Relaxed structures from a DFT study of these cases:
- a 3-atom Cu cluster on bare CoSi2(111), ending in a Si-Co-Si trilayer
- a 4-atom Cu cluster on bare CoSi2(111), ending in a Si-Co-Si trilayer
- a 5-atom Cu cluster on bare CoSi2(111), ending in a Si-Co-Si trilayer
- a 6-atom Cu cluster on bare CoSi2(111), ending in a Si-Co-Si trilayer

They can include metastable forms and reference structures, such as a clean host or a free molecule. Learned potentials proposed many of the starting structures, and made any amorphous part.

A clean slab (27 Co and 54 Si atoms), relaxed in r2SCAN+rVV10 with the first 27 atoms held:
81
Lattice="11.2586 0 0 -5.6293 9.7502 0 0 0 26.1" pbc="T T F"
Si 0 0 2
Si 3.753 0 2
Si 7.506 0 2
Si -1.876 3.25 2
Si 1.876 3.25 2
Si 5.629 3.25 2
Si -3.753 6.5 2
Si 0 6.5 2
Si 3.753 6.5 2
Co 0 2.167 2.766
Co 3.753 2.167 2.766
Co 7.506 2.167 2.766
Co -1.876 5.417 2.766
Co 1.876 5.417 2.766
Co 5.629 5.417 2.766
Co -3.753 8.667 2.766
Co 0 8.667 2.766
Co 3.753 8.667 2.766
Si 1.876 1.083 3.532
Si 5.629 1.083 3.532
Si 9.382 1.083 3.532
Si 0 4.333 3.532
Si 3.753 4.333 3.532
Si 7.506 4.333 3.532
Si -1.876 7.583 3.532
Si 1.876 7.583 3.532
Si 5.629 7.583 3.532
Si 0 2.167 5.034
Si 3.753 2.167 5.034
Si 7.506 2.167 5.034
Si -1.876 5.417 5.034
Si 1.876 5.417 5.034
Si 5.629 5.417 5.034
Si -3.753 8.667 5.034
Si 0 8.667 5.034
Si 3.753 8.667 5.034
Co 1.876 1.083 5.851
Co 5.629 1.083 5.851
Co 9.382 1.083 5.851
Co 0 4.333 5.851
Co 3.753 4.333 5.851
Co 7.506 4.333 5.851
Co -1.876 7.583 5.851
Co 1.876 7.583 5.851
Co 5.629 7.583 5.851
Si 0 0 6.663
Si 3.753 0 6.663
Si 7.506 0 6.663
Si -1.876 3.25 6.663
Si 1.876 3.25 6.663
Si 5.629 3.25 6.663
Si -3.753 6.5 6.663
Si 0 6.5 6.663
Si 3.753 6.5 6.663
Si 1.876 1.083 8.147
Si 5.629 1.083 8.147
Si 9.382 1.083 8.147
Si 0 4.333 8.147
Si 3.753 4.333 8.147
Si 7.506 4.333 8.147
Si -1.876 7.583 8.147
Si 1.876 7.583 8.147
Si 5.629 7.583 8.147
Co 0 0 8.955
Co 3.753 0 8.955
Co 7.506 0 8.955
Co -1.876 3.25 8.955
Co 1.876 3.25 8.955
Co 5.629 3.25 8.955
Co -3.753 6.5 8.955
Co 0 6.5 8.955
Co 3.753 6.5 8.955
Si 0 2.167 9.626
Si 3.753 2.167 9.626
Si 7.506 2.167 9.626
Si -1.876 5.417 9.626
Si 1.876 5.417 9.626
Si 5.629 5.417 9.626
Si -3.753 8.667 9.626
Si 0 8.667 9.626
Si 3.753 8.667 9.626

A slab (27 Co, 1 Cu and 54 Si atoms), relaxed in r2SCAN+rVV10 with the first 27 atoms held:
82
Lattice="11.2586 0 0 -5.6293 9.7502 0 0 0 26.1" pbc="T T F"
Si 0 0 2
Si 3.753 0 2
Si 7.506 0 2
Si -1.876 3.25 2
Si 1.876 3.25 2
Si 5.629 3.25 2
Si -3.753 6.5 2
Si 0 6.5 2
Si 3.753 6.5 2
Co 0 2.167 2.766
Co 3.753 2.167 2.766
Co 7.506 2.167 2.766
Co -1.876 5.417 2.766
Co 1.876 5.417 2.766
Co 5.629 5.417 2.766
Co -3.753 8.667 2.766
Co 0 8.667 2.766
Co 3.753 8.667 2.766
Si 1.876 1.083 3.532
Si 5.629 1.083 3.532
Si 9.382 1.083 3.532
Si 0 4.333 3.532
Si 3.753 4.333 3.532
Si 7.506 4.333 3.532
Si -1.876 7.584 3.532
Si 1.876 7.584 3.532
Si 5.629 7.584 3.532
Si -0.005 2.169 5.037
Si 3.757 2.169 5.037
Si 7.506 2.16 5.037
Si -1.871 5.42 5.036
Si 1.876 5.418 5.022
Si 5.623 5.42 5.036
Si -3.753 8.661 5.037
Si 0.001 8.666 5.022
Si 3.752 8.666 5.022
Co 1.877 1.083 5.843
Co 7.506 4.333 5.839
Co 1.877 7.583 5.821
Co 5.63 1.074 5.862
Co 9.381 1.074 5.862
Co 0.007 4.339 5.862
Co 3.746 4.339 5.862
Co -1.868 7.587 5.862
Co 5.621 7.587 5.862
Si -1.875 3.249 6.646
Si 5.628 3.249 6.646
Si -3.753 6.501 6.646
Si 0.005 0.003 6.68
Si 3.748 0.003 6.68
Si 7.506 0.005 6.685
Si 1.876 3.244 6.68
Si -0.004 6.497 6.686
Si 3.757 6.497 6.685
Si 1.877 7.583 8.023
Si 1.877 1.083 8.137
Si 7.506 4.333 8.137
Si 5.642 1.065 8.164
Si 9.37 1.065 8.164
Si 0.009 4.353 8.164
Si 3.744 4.353 8.164
Si -1.854 7.581 8.164
Si 5.608 7.581 8.164
Co -1.875 3.249 8.927
Co 5.628 3.248 8.927
Co -3.753 6.502 8.927
Co 0.012 0.006 8.982
Co 3.741 0.006 8.982
Co 1.877 3.236 8.982
Co 0.044 6.525 9.014
Co 3.709 6.525 9.014
Co 1.877 9.699 9.014
Si -0.008 2.171 9.617
Si 3.761 2.171 9.616
Si 7.506 2.163 9.598
Si -1.873 5.418 9.598
Si 5.626 5.418 9.598
Si -3.753 8.658 9.617
Si 1.877 5.32 9.744
Si -0.083 8.715 9.743
Si 3.837 8.715 9.743
Cu 1.877 7.583 10.403

A clean slab (27 Co and 54 Si atoms), relaxed in RPBE with the first 27 atoms held:
81
Lattice="11.2586 0 0 -5.6293 9.7502 0 0 0 26.1" pbc="T T F"
Si 0 0 2
Si 3.753 0 2
Si 7.506 0 2
Si -1.876 3.25 2
Si 1.876 3.25 2
Si 5.629 3.25 2
Si -3.753 6.5 2
Si 0 6.5 2
Si 3.753 6.5 2
Co 0 2.167 2.766
Co 3.753 2.167 2.766
Co 7.506 2.167 2.766
Co -1.876 5.417 2.766
Co 1.876 5.417 2.766
Co 5.629 5.417 2.766
Co -3.753 8.667 2.766
Co 0 8.667 2.766
Co 3.753 8.667 2.766
Si 1.876 1.083 3.532
Si 5.629 1.083 3.532
Si 9.382 1.083 3.532
Si 0 4.333 3.532
Si 3.753 4.333 3.532
Si 7.506 4.333 3.532
Si -1.876 7.583 3.532
Si 1.876 7.583 3.532
Si 5.629 7.583 3.532
Si 0 2.167 5.064
Si 3.753 2.167 5.064
Si 7.506 2.167 5.064
Si -1.876 5.417 5.064
Si 1.876 5.417 5.064
Si 5.629 5.417 5.064
Si -3.753 8.667 5.064
Si 0 8.667 5.064
Si 3.753 8.667 5.064
Co 1.876 1.083 5.924
Co 5.629 1.083 5.924
Co 9.382 1.083 5.924
Co 0 4.333 5.924
Co 3.753 4.333 5.924
Co 7.506 4.333 5.924
Co -1.876 7.583 5.924
Co 1.876 7.583 5.924
Co 5.629 7.583 5.924
Si 0 0 6.786
Si 3.753 0 6.786
Si 7.506 0 6.786
Si -1.876 3.25 6.786
Si 1.876 3.25 6.786
Si 5.629 3.25 6.786
Si -3.753 6.5 6.786
Si 0 6.5 6.786
Si 3.753 6.5 6.786
Si 1.876 1.083 8.268
Si 5.629 1.083 8.268
Si 9.382 1.083 8.268
Si 0 4.333 8.268
Si 3.753 4.333 8.268
Si 7.506 4.333 8.268
Si -1.876 7.583 8.268
Si 1.876 7.583 8.268
Si 5.629 7.583 8.268
Co 0 0 9.131
Co 3.753 0 9.131
Co 7.506 0 9.131
Co -1.876 3.25 9.131
Co 1.876 3.25 9.131
Co 5.629 3.25 9.131
Co -3.753 6.5 9.131
Co 0 6.5 9.131
Co 3.753 6.5 9.131
Si 0 2.167 9.849
Si 3.753 2.167 9.849
Si 7.506 2.167 9.849
Si -1.876 5.417 9.849
Si 1.876 5.417 9.849
Si 5.629 5.417 9.849
Si -3.753 8.667 9.849
Si 0 8.667 9.849
Si 3.753 8.667 9.849

A slab (27 Co, 1 Cu and 54 Si atoms), relaxed in RPBE with the first 27 atoms held:
82
Lattice="11.2586 0 0 -5.6293 9.7502 0 0 0 26.1" pbc="T T F"
Si 0 0 2
Si 3.753 0 2
Si 7.506 0 2
Si -1.876 3.25 2
Si 1.876 3.25 2
Si 5.629 3.25 2
Si -3.753 6.5 2
Si 0 6.5 2
Si 3.753 6.5 2
Co 0 2.167 2.766
Co 3.753 2.167 2.766
Co 7.506 2.167 2.766
Co -1.876 5.417 2.766
Co 1.876 5.417 2.766
Co 5.629 5.417 2.766
Co -3.753 8.667 2.766
Co 0 8.667 2.766
Co 3.753 8.667 2.766
Si 1.876 1.083 3.532
Si 5.629 1.083 3.532
Si 9.382 1.083 3.532
Si 0 4.333 3.532
Si 3.753 4.333 3.532
Si 7.506 4.333 3.532
Si -1.876 7.584 3.532
Si 1.876 7.584 3.532
Si 5.629 7.584 3.532
Si -0.005 2.169 5.068
Si 3.757 2.169 5.068
Si 7.506 2.162 5.066
Si -1.873 5.419 5.066
Si 1.876 5.415 5.054
Si 5.626 5.419 5.066
Si -3.753 8.662 5.068
Si -0.001 8.668 5.054
Si 3.754 8.668 5.054
Co 1.876 1.083 5.915
Co 5.629 1.075 5.935
Co 9.382 1.075 5.935
Co 0.008 4.338 5.935
Co 3.745 4.338 5.935
Co 7.506 4.333 5.91
Co -1.869 7.588 5.935
Co 1.876 7.583 5.894
Co 5.622 7.588 5.935
Si 0.006 0.003 6.797
Si 3.747 0.003 6.797
Si 7.506 0.007 6.789
Si -1.876 3.25 6.774
Si 1.876 3.243 6.797
Si 5.629 3.25 6.774
Si -3.753 6.501 6.774
Si -0.006 6.496 6.789
Si 3.759 6.496 6.789
Si 1.876 7.583 8.149
Si 1.876 1.083 8.254
Si 5.642 1.07 8.283
Si 9.37 1.07 8.283
Si 7.506 4.333 8.251
Si 0.005 4.351 8.283
Si 3.748 4.351 8.283
Si -1.859 7.579 8.283
Si 5.612 7.579 8.283
Co 0.017 0.01 9.147
Co 3.735 0.01 9.147
Co -1.875 3.249 9.108
Co 1.876 3.23 9.147
Co 5.627 3.249 9.108
Co -3.753 6.503 9.108
Co 0.048 6.528 9.174
Co 3.705 6.528 9.174
Co 1.876 9.695 9.174
Si -0.011 2.173 9.836
Si 3.764 2.173 9.836
Si 7.506 2.164 9.811
Si -1.874 5.418 9.81
Si 5.627 5.418 9.81
Si -3.753 8.654 9.836
Si 1.876 5.305 9.933
Si -0.097 8.723 9.934
Si 3.85 8.723 9.933
Cu 1.876 7.583 10.643

A slab (27 Co, 2 Cu and 54 Si atoms), relaxed in r2SCAN+rVV10 with the first 27 atoms held:
83
Lattice="11.2586 0 0 -5.6293 9.7502 0 0 0 26.1" pbc="T T F"
Si 0 0 2
Si 3.753 0 2
Si 7.506 0 2
Si -1.876 3.25 2
Si 1.876 3.25 2
Si 5.629 3.25 2
Si -3.753 6.5 2
Si 0 6.5 2
Si 3.753 6.5 2
Co 0 2.167 2.766
Co 3.753 2.167 2.766
Co 7.506 2.167 2.766
Co -1.876 5.417 2.766
Co 1.876 5.417 2.766
Co 5.629 5.417 2.766
Co -3.753 8.667 2.766
Co 0 8.667 2.766
Co 3.753 8.667 2.766
Si 1.876 1.083 3.532
Si 5.629 1.083 3.532
Si 9.382 1.083 3.532
Si 0 4.333 3.532
Si 3.753 4.333 3.532
Si 7.506 4.333 3.532
Si -1.876 7.584 3.532
Si 1.876 7.584 3.532
Si 5.629 7.584 3.532
Si -0.006 2.164 5.038
Si 3.754 2.171 5.026
Si 7.505 2.167 5.016
Si -1.88 5.421 5.025
Si 1.878 5.417 5.041
Si 5.627 5.415 5.024
Si -3.75 8.664 5.037
Si -0.004 8.667 5.025
Si 3.753 8.673 5.037
Co 5.633 1.087 5.83
Co 7.504 4.329 5.829
Co 1.882 1.087 5.853
Co 9.368 1.091 5.877
Co -0.01 4.333 5.855
Co 3.761 4.33 5.874
Co -1.871 7.58 5.867
Co 1.873 7.593 5.856
Co 5.628 7.577 5.854
Si 0.001 -0.001 6.643
Si -1.871 3.251 6.692
Si 1.871 3.256 6.669
Si 5.625 3.252 6.681
Si -3.751 6.508 6.672
Si 0.008 6.497 6.685
Si 3.745 6.503 6.673
Si -1.882 9.745 6.671
Si 1.878 9.745 6.694
Si 5.624 1.098 8.038
Si 7.489 4.331 8.036
Si 1.891 1.078 8.153
Si 9.357 1.098 8.181
Si -0.016 4.329 8.153
Si 3.78 4.318 8.179
Si -1.878 7.584 8.167
Si 1.873 7.599 8.154
Si 5.641 7.572 8.155
Co 11.252 0.003 8.922
Co 3.784 0.012 8.99
Co 7.458 0.01 9.035
Co 1.865 3.257 8.961
Co 9.348 3.287 9.033
Co 0.019 6.489 8.99
Co 3.74 6.506 8.967
Co 7.511 6.466 8.992
Co 5.681 3.221 9.052
Si -0.001 2.164 9.599
Si 1.883 5.411 9.62
Si -3.76 8.67 9.588
Si 3.756 8.67 9.602
Si 3.678 2.207 9.691
Si -1.796 5.484 9.717
Si 5.556 5.463 9.696
Si -0.019 8.565 9.714
Si 7.607 2.107 9.815
Cu 5.596 1.052 10.409
Cu 7.517 4.378 10.408

A slab (27 Co, 2 Cu and 54 Si atoms), relaxed in r2SCAN+rVV10 with the first 27 atoms held:
83
Lattice="11.2586 0 0 -5.6293 9.7502 0 0 0 26.1" pbc="T T F"
Si 0 0 2
Si 3.753 0 2
Si 7.506 0 2
Si -1.876 3.25 2
Si 1.876 3.25 2
Si 5.629 3.25 2
Si -3.753 6.5 2
Si 0 6.5 2
Si 3.753 6.5 2
Co 0 2.167 2.766
Co 3.753 2.167 2.766
Co 7.506 2.167 2.766
Co -1.876 5.417 2.766
Co 1.876 5.417 2.766
Co 5.629 5.417 2.766
Co -3.753 8.667 2.766
Co 0 8.667 2.766
Co 3.753 8.667 2.766
Si 1.876 1.083 3.532
Si 5.629 1.083 3.532
Si 9.382 1.083 3.532
Si 0 4.333 3.532
Si 3.753 4.333 3.532
Si 7.506 4.333 3.532
Si -1.876 7.584 3.532
Si 1.876 7.584 3.532
Si 5.629 7.584 3.532
Si -0.001 2.171 5.026
Si 3.759 2.164 5.038
Si 7.507 2.168 5.016
Si -1.874 5.415 5.024
Si 1.875 5.417 5.041
Si 5.633 5.421 5.025
Si -3.756 8.664 5.037
Si -0.001 8.673 5.037
Si 3.757 8.667 5.025
Co 9.379 1.087 5.829
Co 7.508 4.33 5.829
Co 1.871 1.088 5.852
Co 5.643 1.091 5.876
Co -0.008 4.331 5.874
Co 3.763 4.333 5.855
Co -1.876 7.577 5.854
Co 1.88 7.594 5.856
Co 5.624 7.581 5.867
Si 3.752 0 6.643
Si -1.872 3.253 6.68
Si 1.882 3.256 6.668
Si 5.624 3.252 6.692
Si -3.755 6.508 6.672
Si 0.007 6.503 6.673
Si 3.745 6.497 6.685
Si -5.623 9.745 6.671
Si 1.875 9.745 6.694
Si 9.388 1.099 8.037
Si 7.522 4.331 8.036
Si 1.862 1.079 8.153
Si 5.654 1.098 8.18
Si -0.027 4.32 8.179
Si 3.769 4.329 8.153
Si -1.888 7.573 8.155
Si 1.88 7.599 8.153
Si 5.631 7.583 8.167
Co 3.759 0.004 8.921
Co 7.552 0.01 9.034
Co 11.229 0.013 8.989
Co 1.887 3.258 8.96
Co 5.663 3.288 9.032
Co 0.013 6.507 8.968
Co 3.733 6.49 8.99
Co 7.501 6.465 8.992
Co 9.331 3.223 9.05
Si 3.754 2.164 9.599
Si 1.87 5.411 9.621
Si -3.746 8.67 9.588
Si -0.003 8.671 9.602
Si 0.075 2.207 9.69
Si -1.802 5.463 9.697
Si 5.548 5.484 9.719
Si 3.772 8.567 9.711
Si 7.406 2.108 9.812
Cu 9.415 1.053 10.408
Cu 7.495 4.378 10.408

A slab (27 Co, 2 Cu and 54 Si atoms), relaxed in r2SCAN+rVV10 with the first 27 atoms held:
83
Lattice="11.2586 0 0 -5.6293 9.7502 0 0 0 26.1" pbc="T T F"
Si 0 0 2
Si 3.753 0 2
Si 7.506 0 2
Si -1.876 3.25 2
Si 1.876 3.25 2
Si 5.629 3.25 2
Si -3.753 6.5 2
Si 0 6.5 2
Si 3.753 6.5 2
Co 0 2.167 2.766
Co 3.753 2.167 2.766
Co 7.506 2.167 2.766
Co -1.876 5.417 2.766
Co 1.876 5.417 2.766
Co 5.629 5.417 2.766
Co -3.753 8.667 2.766
Co 0 8.667 2.766
Co 3.753 8.667 2.766
Si 1.876 1.083 3.532
Si 5.629 1.083 3.532
Si 9.382 1.083 3.532
Si 0 4.333 3.532
Si 3.753 4.333 3.532
Si 7.506 4.333 3.532
Si -1.876 7.584 3.532
Si 1.876 7.584 3.532
Si 5.629 7.584 3.532
Si -0.002 2.167 5.041
Si 3.756 2.171 5.025
Si 7.508 2.165 5.024
Si -1.877 5.423 5.037
Si 1.881 5.417 5.025
Si 5.626 5.414 5.037
Si -3.747 8.664 5.038
Si 0.001 8.668 5.016
Si 3.751 8.671 5.026
Co 5.631 1.08 5.829
Co 1.873 7.587 5.829
Co 1.887 1.083 5.855
Co 9.374 1.081 5.874
Co 0.003 4.343 5.856
Co 3.747 4.33 5.867
Co 7.506 4.327 5.854
Co -1.862 7.591 5.876
Co 5.624 7.588 5.852
Si 7.504 6.5 6.643
Si 0.005 0.006 6.668
Si 3.747 0.002 6.692
Si 7.51 0.003 6.68
Si 1.869 3.247 6.685
Si -1.869 3.253 6.673
Si 5.627 3.259 6.672
Si -0.002 6.495 6.694
Si 3.759 6.495 6.671
Si 5.646 1.082 8.035
Si 1.882 7.599 8.037
Si 1.892 1.079 8.153
Si 9.355 1.069 8.179
Si 0.003 4.349 8.153
Si 3.754 4.334 8.167
Si 7.494 4.323 8.155
Si -1.852 7.598 8.18
Si 5.615 7.579 8.153
Co -3.747 6.504 8.922
Co 0.011 0.008 8.96
Co 3.787 0.038 9.032
Co 1.857 3.24 8.99
Co 5.624 3.216 8.992
Co -1.864 3.257 8.967
Co 0.046 6.51 9.034
Co 3.723 6.513 8.989
Co 1.825 9.723 9.05
Si -0.007 2.161 9.621
Si -1.88 5.421 9.602
Si 5.636 5.421 9.588
Si -3.752 8.665 9.599
Si 3.671 2.234 9.718
Si 7.58 2.213 9.697
Si 1.896 5.317 9.71
Si 3.827 8.707 9.689
Si -0.1 8.608 9.811
Cu 5.618 1.128 10.408
Cu 1.91 7.553 10.408

A slab (27 Co, 3 Cu and 54 Si atoms), relaxed in r2SCAN+rVV10 with the first 27 atoms held:
84
Lattice="11.2586 0 0 -5.6293 9.7502 0 0 0 26.1" pbc="T T F"
Si 0 0 2
Si 3.753 0 2
Si 7.506 0 2
Si -1.876 3.25 2
Si 1.876 3.25 2
Si 5.629 3.25 2
Si -3.753 6.5 2
Si 0 6.5 2
Si 3.753 6.5 2
Co 0 2.167 2.766
Co 3.753 2.167 2.766
Co 7.506 2.167 2.766
Co -1.876 5.417 2.766
Co 1.876 5.417 2.766
Co 5.629 5.417 2.766
Co -3.753 8.667 2.766
Co 0 8.667 2.766
Co 3.753 8.667 2.766
Si 1.876 1.083 3.532
Si 5.629 1.083 3.532
Si 9.382 1.083 3.532
Si 0 4.333 3.532
Si 3.753 4.333 3.532
Si 7.506 4.333 3.532
Si -1.876 7.584 3.532
Si 1.876 7.584 3.532
Si 5.629 7.584 3.532
Si 0.003 2.166 5.024
Si 3.75 2.166 5.024
Si 7.506 2.168 5.037
Si -1.887 5.418 5.022
Si 1.876 5.416 5.017
Si 5.64 5.418 5.022
Si -3.753 8.664 5.037
Si 0.003 8.663 5.036
Si 3.75 8.663 5.036
Co -0.009 4.341 5.823
Co 3.762 4.341 5.823
Co 1.876 1.085 5.867
Co 5.621 1.084 5.862
Co 9.391 1.084 5.862
Co 7.506 4.335 5.87
Co -1.872 7.578 5.86
Co 1.876 7.569 5.879
Co 5.625 7.578 5.86
Si 7.506 0 6.648
Si 1.876 3.255 6.628
Si 5.637 3.244 6.671
Si 9.374 3.244 6.671
Si -3.753 6.505 6.685
Si -0.005 6.507 6.69
Si 3.758 6.507 6.69
Si -5.625 9.743 6.675
Si -1.881 9.743 6.675
Si 0 4.328 8.028
Si 3.752 4.328 8.028
Si 1.877 1.113 8.159
Si 5.631 1.092 8.159
Si 9.38 1.092 8.159
Si 7.506 4.326 8.167
Si -1.867 7.573 8.155
Si 1.876 7.566 8.176
Si 5.62 7.573 8.155
Co 1.877 3.34 8.945
Co 1.876 9.743 8.935
Co -1.84 3.267 8.996
Co 5.593 3.267 8.996
Co -3.753 6.512 8.992
Co -0.018 6.456 9.039
Co 3.771 6.456 9.039
Co -5.621 9.736 8.977
Co -1.884 9.736 8.977
Si 7.506 2.164 9.585
Si -3.753 8.656 9.609
Si 0.002 8.666 9.601
Si 3.751 8.666 9.601
Si -0.029 2.068 9.706
Si 3.782 2.068 9.706
Si -1.97 5.448 9.699
Si 5.723 5.448 9.698
Si 1.876 5.57 9.786
Cu -0.022 4.32 10.425
Cu 3.774 4.32 10.425
Cu 1.876 2.699 11.151

A slab (27 Co, 3 Cu and 54 Si atoms), relaxed in r2SCAN+rVV10 with the first 27 atoms held:
84
Lattice="11.2586 0 0 -5.6293 9.7502 0 0 0 26.1" pbc="T T F"
Si 0 0 2
Si 3.753 0 2
Si 7.506 0 2
Si -1.876 3.25 2
Si 1.876 3.25 2
Si 5.629 3.25 2
Si -3.753 6.5 2
Si 0 6.5 2
Si 3.753 6.5 2
Co 0 2.167 2.766
Co 3.753 2.167 2.766
Co 7.506 2.167 2.766
Co -1.876 5.417 2.766
Co 1.876 5.417 2.766
Co 5.629 5.417 2.766
Co -3.753 8.667 2.766
Co 0 8.667 2.766
Co 3.753 8.667 2.766
Si 1.876 1.083 3.532
Si 5.629 1.083 3.532
Si 9.382 1.083 3.532
Si 0 4.333 3.532
Si 3.753 4.333 3.532
Si 7.506 4.333 3.532
Si -1.876 7.584 3.532
Si 1.876 7.584 3.532
Si 5.629 7.584 3.532
Si -0.003 2.166 5.024
Si 3.753 2.168 5.037
Si 7.509 2.166 5.024
Si -1.876 5.416 5.017
Si 1.887 5.418 5.022
Si 5.619 5.418 5.022
Si -3.75 8.663 5.035
Si -0.003 8.663 5.036
Si 3.753 8.664 5.037
Co 0.008 4.34 5.823
Co 7.498 4.34 5.823
Co 1.868 1.084 5.862
Co 5.638 1.084 5.862
Co 9.382 1.086 5.868
Co 3.753 4.335 5.87
Co -1.876 7.569 5.878
Co 1.872 7.578 5.86
Co 5.634 7.578 5.86
Si 3.753 0 6.647
Si -1.876 3.254 6.629
Si 1.884 3.244 6.669
Si 5.622 3.244 6.669
Si 0.006 6.507 6.688
Si 3.753 6.505 6.685
Si 7.5 6.507 6.688
Si 1.881 9.743 6.674
Si 5.625 9.743 6.674
Si 0 4.328 8.028
Si 7.507 4.328 8.028
Si 1.879 1.091 8.158
Si 5.627 1.091 8.158
Si 9.383 1.113 8.16
Si 3.753 4.325 8.167
Si -1.876 7.567 8.173
Si 1.868 7.572 8.153
Si 5.639 7.572 8.153
Co -1.876 3.341 8.95
Co -1.876 9.743 8.934
Co 1.84 3.266 8.995
Co 5.666 3.266 8.995
Co 0.019 6.456 9.037
Co 3.753 6.511 8.991
Co 7.487 6.457 9.037
Co 1.885 9.736 8.975
Co 5.621 9.736 8.975
Si 3.753 2.163 9.585
Si -3.751 8.666 9.601
Si 0 8.666 9.601
Si 3.753 8.654 9.608
Si 0.032 2.067 9.705
Si 7.475 2.067 9.705
Si 1.969 5.447 9.697
Si 5.537 5.447 9.698
Si -1.876 5.571 9.779
Cu 0.019 4.319 10.423
Cu 7.487 4.319 10.422
Cu 9.383 2.671 11.146

A slab (27 Co, 3 Cu and 54 Si atoms), relaxed in r2SCAN+rVV10 with the first 27 atoms held:
84
Lattice="11.2586 0 0 -5.6293 9.7502 0 0 0 26.1" pbc="T T F"
Si 0 0 2
Si 3.753 0 2
Si 7.506 0 2
Si -1.876 3.25 2
Si 1.876 3.25 2
Si 5.629 3.25 2
Si -3.753 6.5 2
Si 0 6.5 2
Si 3.753 6.5 2
Co 0 2.167 2.766
Co 3.753 2.167 2.766
Co 7.506 2.167 2.766
Co -1.876 5.417 2.766
Co 1.876 5.417 2.766
Co 5.629 5.417 2.766
Co -3.753 8.667 2.766
Co 0 8.667 2.766
Co 3.753 8.667 2.766
Si 1.876 1.083 3.532
Si 5.629 1.083 3.532
Si 9.382 1.083 3.532
Si 0 4.333 3.532
Si 3.753 4.333 3.532
Si 7.506 4.333 3.532
Si -1.876 7.584 3.532
Si 1.876 7.584 3.532
Si 5.629 7.584 3.532
Si -0.002 2.164 5.032
Si 3.755 2.165 5.032
Si 7.505 2.166 5.034
Si -1.875 5.418 5.032
Si 1.876 5.418 5.023
Si 5.627 5.418 5.032
Si -3.753 8.665 5.031
Si -0.011 8.674 5.023
Si 3.763 8.674 5.023
Co 1.877 1.081 5.845
Co 1.877 7.598 5.809
Co 5.629 1.081 5.869
Co 9.382 1.081 5.868
Co 0.005 4.33 5.861
Co 3.747 4.332 5.862
Co 7.506 4.335 5.864
Co -1.88 7.586 5.859
Co 5.633 7.585 5.86
Si -0.001 6.502 6.631
Si 3.754 6.502 6.635
Si 0.005 0 6.679
Si 3.748 0 6.681
Si 7.505 0.015 6.675
Si 1.876 3.238 6.673
Si 5.63 3.249 6.662
Si 9.381 3.249 6.662
Si -3.753 6.498 6.666
Si 1.877 7.606 8.009
Si 1.876 1.073 8.134
Si -0.006 4.341 8.144
Si 3.759 4.341 8.145
Si 5.639 1.078 8.164
Si 9.371 1.078 8.164
Si 7.505 4.33 8.162
Si -1.867 7.575 8.155
Si 5.619 7.575 8.156
Co 0.065 6.549 8.936
Co 3.688 6.551 8.941
Co 1.876 3.224 8.984
Co -1.869 3.255 8.96
Co 5.621 3.255 8.96
Co -3.753 6.503 8.961
Co -5.614 9.746 8.986
Co -1.892 9.745 8.988
Co 1.876 9.702 9.022
Si -0.008 2.149 9.603
Si 3.76 2.148 9.604
Si 7.505 2.161 9.605
Si -1.891 5.421 9.639
Si 5.643 5.421 9.639
Si -3.753 8.662 9.618
Si 1.875 5.291 9.688
Si -0.072 8.743 9.688
Si 3.824 8.745 9.688
Cu 1.876 7.567 10.445
Cu -0.004 5.819 11.116
Cu 3.749 5.803 11.117

A slab (27 Co, 3 Cu and 54 Si atoms), relaxed in r2SCAN+rVV10 with the first 27 atoms held:
84
Lattice="11.2586 0 0 -5.6293 9.7502 0 0 0 26.1" pbc="T T F"
Si 0 0 2
Si 3.753 0 2
Si 7.506 0 2
Si -1.876 3.25 2
Si 1.876 3.25 2
Si 5.629 3.25 2
Si -3.753 6.5 2
Si 0 6.5 2
Si 3.753 6.5 2
Co 0 2.167 2.766
Co 3.753 2.167 2.766
Co 7.506 2.167 2.766
Co -1.876 5.417 2.766
Co 1.876 5.417 2.766
Co 5.629 5.417 2.766
Co -3.753 8.667 2.766
Co 0 8.667 2.766
Co 3.753 8.667 2.766
Si 1.876 1.083 3.532
Si 5.629 1.083 3.532
Si 9.382 1.083 3.532
Si 0 4.333 3.532
Si 3.753 4.333 3.532
Si 7.506 4.333 3.532
Si -1.876 7.584 3.532
Si 1.876 7.584 3.532
Si 5.629 7.584 3.532
Si -0.009 2.166 5.043
Si 3.75 2.17 5.043
Si 7.507 2.175 5.044
Si -1.879 5.414 5.046
Si 1.875 5.42 5.042
Si 5.623 5.418 5.042
Si -3.76 8.673 5.046
Si 0.004 8.675 5.048
Si 3.756 8.671 5.044
Co 1.864 1.091 5.838
Co 5.634 1.093 5.837
Co 9.374 1.086 5.844
Co -0.005 4.33 5.837
Co 3.747 4.337 5.845
Co -1.882 7.587 5.832
Co 1.879 7.594 5.837
Co 7.498 4.34 5.85
Co 5.625 7.585 5.85
Si 3.748 0.015 6.599
Si 7.496 0.005 6.635
Si 11.248 0.006 6.629
Si 1.869 3.256 6.635
Si 5.619 3.257 6.631
Si 9.373 3.255 6.628
Si 0.001 6.503 6.6
Si 3.744 6.505 6.63
Si 7.497 6.506 6.616
Si 1.864 1.099 8.128
Si 5.62 1.098 8.127
Si 9.361 1.085 8.138
Si -0.006 4.337 8.127
Si 3.744 4.342 8.137
Si 7.492 4.341 8.145
Si -1.876 7.599 8.11
Si 1.872 7.59 8.128
Si 5.617 7.59 8.146
Co 3.749 0.028 8.894
Co 11.243 0.013 8.926
Co 1.863 3.258 8.941
Co 5.62 3.254 8.933
Co 9.373 3.254 8.924
Co -3.739 6.523 8.913
Co 0.009 6.505 8.895
Co 3.739 6.512 8.93
Co 1.847 9.749 8.945
Si -0.015 2.177 9.578
Si 3.734 2.186 9.582
Si 7.498 2.175 9.582
Si -1.876 5.397 9.584
Si 1.87 5.418 9.583
Si 5.619 5.429 9.569
Si -3.786 8.705 9.586
Si -0.013 8.676 9.63
Si 3.739 8.682 9.58
Cu -0.778 6.855 11.112
Cu -1.974 8.934 11.113
Cu -2.018 7.524 12.939
